Relaxed structures: I4/mmm Ca4Sb2O(001) on P63mc GaN(10-10)

3 cells of Ca4Sb2O(001) on 4 of GaN(10-10), with [1-10] along [1-210]; the film is strained by +4.4% and −3.8% in the plane and +0.2% along its normal. The learned potential PET-MAD placed the film on the substrate, for up to three pairs of terminations. DFT then relaxed up to 6 Å on each side of the interface, with the rest of the substrate held and the rest of the film rigid, and the same atoms of each slab alone.

The strained slab of I4/mmm Ca4Sb2O(001) alone (36 Ca, 9 O and 18 Sb atoms), relaxed in r2SCAN+rVV10:
63
Lattice="-6.3647 0 0 -3.1824 -10.3655 0 0 0 34.56" pbc="T T F"
Ca -7.691 -10.246 6.611
Ca -4.508 -6.791 6.611
Ca -1.326 -3.336 6.611
Sb -4.509 -10.247 6.85
Sb -7.692 -6.792 6.85
Sb -4.509 -3.336 6.85
O -7.691 -10.246 9.076
Ca -6.098 -8.52 9.137
Ca -2.917 -8.521 9.137
O -4.509 -6.791 9.076
Ca -6.1 -5.066 9.137
Ca -2.916 -5.065 9.137
O -1.327 -3.336 9.076
Ca -6.098 -1.61 9.137
Ca -2.917 -1.61 9.137
Sb -4.509 -10.246 11.402
Sb -7.691 -6.791 11.402
Sb -4.509 -3.336 11.402
Ca -7.692 -10.245 11.833
Ca -4.509 -6.79 11.833
Ca -1.327 -3.335 11.833
Ca -4.509 -10.244 14.586
Ca -7.692 -6.789 14.586
Ca -4.509 -3.333 14.586
Sb -7.692 -10.245 15.018
Sb -4.51 -6.79 15.018
Sb -1.327 -3.335 15.018
O -4.51 -10.243 17.279
Ca -6.101 -8.518 17.28
Ca -2.917 -8.517 17.279
O -7.692 -6.788 17.279
Ca -6.1 -5.062 17.279
Ca -2.919 -5.063 17.28
O -4.51 -3.333 17.279
Ca -6.101 -1.608 17.28
Ca -2.917 -1.607 17.279
Sb -7.691 -10.246 19.541
Sb -4.509 -6.791 19.541
Sb -1.327 -3.336 19.541
Ca -4.509 -10.245 19.972
Ca -7.692 -6.79 19.972
Ca -4.509 -3.335 19.972
Ca -7.692 -10.244 22.725
Ca -4.509 -6.789 22.725
Ca -1.327 -3.333 22.725
Sb -4.51 -10.245 23.157
Sb -7.692 -6.79 23.157
Sb -4.51 -3.335 23.157
Ca -6.099 -8.519 25.423
Ca -2.918 -8.52 25.423
Ca -6.101 -5.064 25.423
Ca -2.917 -5.064 25.423
Ca -6.099 -1.609 25.423
Ca -2.918 -1.609 25.423
O -7.692 -10.245 25.485
O -4.51 -6.79 25.485
O -1.328 -3.335 25.485
Sb -4.51 -10.246 27.71
Sb -7.692 -6.791 27.71
Sb -4.51 -3.336 27.71
Ca -7.691 -10.245 27.949
Ca -4.509 -6.79 27.949
Ca -1.326 -3.334 27.949
